Relaxed structures: SrRuCoAs2

In SrRuCoAs2, one Sr atom in 5 was replaced by K or Ba. All runs used one cell of 25 atoms, in which the atoms and the lattice relaxed.

SrRuCoAs2 (I-4m2), relaxed in PBEsol:
{"group": "I-4m2", "cell": {"a": 3.951, "c": 11.821}, "sites": [["As", "4e", 0, 0, 0.3597], ["Co", "2c", 0, 0.5, 0.25], ["Ru", "2d", 0, 0.5, 0.75], ["Sr", "2a", 0, 0, 0]]}

SrRuCoAs2 (I-4m2), relaxed in r2SCAN+SOC:
{"group": "I-4m2", "cell": {"a": 3.969, "c": 12.113}, "sites": [["As", "4e", 0, 0, 0.3568], ["Co", "2c", 0, 0.5, 0.25], ["Ru", "2d", 0, 0.5, 0.75], ["Sr", "2a", 0, 0, 0]]}

SrRuCoAs2 (I-4m2), relaxed in HSE06:
{"group": "I-4m2", "cell": {"a": 3.973, "c": 11.883}, "sites": [["As", "4e", 0, 0, 0.3561], ["Co", "2c", 0, 0.5, 0.25], ["Ru", "2d", 0, 0.5, 0.75], ["Sr", "2a", 0, 0, 0]]}

SrRuCoAs2 (I-4m2), relaxed in HSEsol:
{"group": "I-4m2", "cell": {"a": 3.939, "c": 11.726}, "sites": [["As", "4e", 0, 0, 0.3571], ["Co", "2c", 0, 0.5, 0.25], ["Ru", "2d", 0, 0.5, 0.75], ["Sr", "2a", 0, 0, 0]]}

K substituting for Sr in SrRuCoAs2 (I-4m2), 1 in 5, relaxed in r2SCAN:
{"group": "I-4", "cell": {"a": 8.845, "c": 12.319}, "sites": [["As", "4e", 0, 0, 0.3573], ["As", "8g", 0.0995, 0.3004, 0.8551], ["As", "8g", 0.1006, 0.2999, 0.1453], ["Co", "2d", 0, 0.5, 0.75], ["Co", "8g", 0.0998, 0.8002, 0.2512], ["K", "2a", 0, 0, 0], ["Ru", "2c", 0, 0.5, 0.25], ["Ru", "8g", 0.0996, 0.8, 0.7488], ["Sr", "8g", 0.1054, 0.3024, 0.5]]}

K substituting for Sr in SrRuCoAs2 (I-4m2), 1 in 5, relaxed in PBEsol:
{"group": "I-4", "cell": {"a": 8.81, "c": 12.02}, "sites": [["As", "4e", 0, 0, 0.3604], ["As", "8g", 0.0992, 0.3001, 0.8577], ["As", "8g", 0.1005, 0.2996, 0.1427], ["Co", "2d", 0, 0.5, 0.75], ["Co", "8g", 0.0997, 0.8003, 0.2515], ["K", "2a", 0, 0, 0], ["Ru", "2c", 0, 0.5, 0.25], ["Ru", "8g", 0.0997, 0.8001, 0.7484], ["Sr", "8g", 0.1038, 0.3025, 0.5001]]}

K substituting for Sr in SrRuCoAs2 (I-4m2), 1 in 5, relaxed in r2SCAN+SOC:
{"group": "I-4", "cell": {"a": 8.847, "c": 12.314}, "sites": [["As", "4e", 0, 0, 0.3573], ["As", "8g", 0.0995, 0.3004, 0.8551], ["As", "8g", 0.1005, 0.2999, 0.1453], ["Co", "2d", 0, 0.5, 0.75], ["Co", "8g", 0.0998, 0.8002, 0.2513], ["K", "2a", 0, 0, 0], ["Ru", "2c", 0, 0.5, 0.25], ["Ru", "8g", 0.0996, 0.8, 0.7488], ["Sr", "8g", 0.1054, 0.3025, 0.5]]}

K substituting for Sr in SrRuCoAs2 (I-4m2), 1 in 5, relaxed in HSE06:
{"group": "I-4", "cell": {"a": 8.854, "c": 12.125}, "sites": [["As", "4e", 0, 0, 0.3564], ["As", "8g", 0.0994, 0.3, 0.8539], ["As", "8g", 0.1001, 0.2994, 0.1467], ["Co", "2d", 0, 0.5, 0.75], ["Co", "8g", 0.0999, 0.8002, 0.2516], ["K", "2a", 0, 0, 0], ["Ru", "2c", 0, 0.5, 0.25], ["Ru", "8g", 0.0997, 0.7999, 0.7485], ["Sr", "8g", 0.1048, 0.3024, 0.5]]}

K substituting for Sr in SrRuCoAs2 (I-4m2), 1 in 5, relaxed in HSEsol:
{"group": "I-4", "cell": {"a": 8.779, "c": 11.96}, "sites": [["As", "4e", 0, 0, 0.3574], ["As", "8g", 0.0994, 0.2999, 0.8549], ["As", "8g", 0.1001, 0.2993, 0.1457], ["Co", "2d", 0, 0.5, 0.75], ["Co", "8g", 0.0998, 0.8002, 0.2517], ["K", "2a", 0, 0, 0], ["Ru", "2c", 0, 0.5, 0.25], ["Ru", "8g", 0.0996, 0.8, 0.7485], ["Sr", "8g", 0.1045, 0.3025, 0.5]]}

Ba substituting for Sr in SrRuCoAs2 (I-4m2), 1 in 5, relaxed in r2SCAN:
{"group": "I-4", "cell": {"a": 8.881, "c": 12.297}, "sites": [["As", "4e", 0, 0, 0.3559], ["As", "8g", 0.0993, 0.3006, 0.8551], ["As", "8g", 0.1006, 0.3006, 0.1451], ["Ba", "2a", 0, 0, 0], ["Co", "2d", 0, 0.5, 0.75], ["Co", "8g", 0.1, 0.7998, 0.2505], ["Ru", "2c", 0, 0.5, 0.25], ["Ru", "8g", 0.1002, 0.7997, 0.7491], ["Sr", "8g", 0.0986, 0.2999, 0.5]]}

Ba substituting for Sr in SrRuCoAs2 (I-4m2), 1 in 5, relaxed in PBEsol:
{"group": "I-4", "cell": {"a": 8.839, "c": 12.013}, "sites": [["As", "4e", 0, 0, 0.3588], ["As", "8g", 0.099, 0.3003, 0.8577], ["As", "8g", 0.1005, 0.3003, 0.1425], ["Ba", "2a", 0, 0, 0], ["Co", "2d", 0, 0.5, 0.75], ["Co", "8g", 0.1001, 0.7998, 0.2506], ["Ru", "2c", 0, 0.5, 0.25], ["Ru", "8g", 0.1003, 0.7996, 0.7488], ["Sr", "8g", 0.099, 0.3, 0.5]]}

Ba substituting for Sr in SrRuCoAs2 (I-4m2), 1 in 5, relaxed in r2SCAN+SOC:
{"group": "I-4", "cell": {"a": 8.884, "c": 12.291}, "sites": [["As", "4e", 0, 0, 0.356], ["As", "8g", 0.0992, 0.3006, 0.855], ["As", "8g", 0.1006, 0.3006, 0.1452], ["Ba", "2a", 0, 0, 0], ["Co", "2d", 0, 0.5, 0.75], ["Co", "8g", 0.1, 0.7998, 0.2505], ["Ru", "2c", 0, 0.5, 0.25], ["Ru", "8g", 0.1002, 0.7997, 0.749], ["Sr", "8g", 0.0986, 0.2999, 0.5]]}

Ba substituting for Sr in SrRuCoAs2 (I-4m2), 1 in 5, relaxed in HSE06:
{"group": "I-4", "cell": {"a": 8.891, "c": 12.079}, "sites": [["As", "4e", 0, 0, 0.355], ["As", "8g", 0.099, 0.3001, 0.854], ["As", "8g", 0.1001, 0.3003, 0.146], ["Ba", "2a", 0, 0, 0], ["Co", "2d", 0, 0.5, 0.75], ["Co", "8g", 0.1001, 0.7996, 0.2508], ["Ru", "2c", 0, 0.5, 0.25], ["Ru", "8g", 0.1004, 0.7997, 0.7488], ["Sr", "8g", 0.0988, 0.3, 0.5001]]}

Ba substituting for Sr in SrRuCoAs2 (I-4m2), 1 in 5, relaxed in HSEsol:
{"group": "I-4", "cell": {"a": 8.813, "c": 11.933}, "sites": [["As", "4e", 0, 0, 0.3557], ["As", "8g", 0.0991, 0.3001, 0.8549], ["As", "8g", 0.1001, 0.3003, 0.1451], ["Ba", "2a", 0, 0, 0], ["Co", "2d", 0, 0.5, 0.75], ["Co", "8g", 0.1002, 0.7996, 0.2508], ["Ru", "2c", 0, 0.5, 0.25], ["Ru", "8g", 0.1004, 0.7997, 0.7488], ["Sr", "8g", 0.0989, 0.3, 0.5001]]}
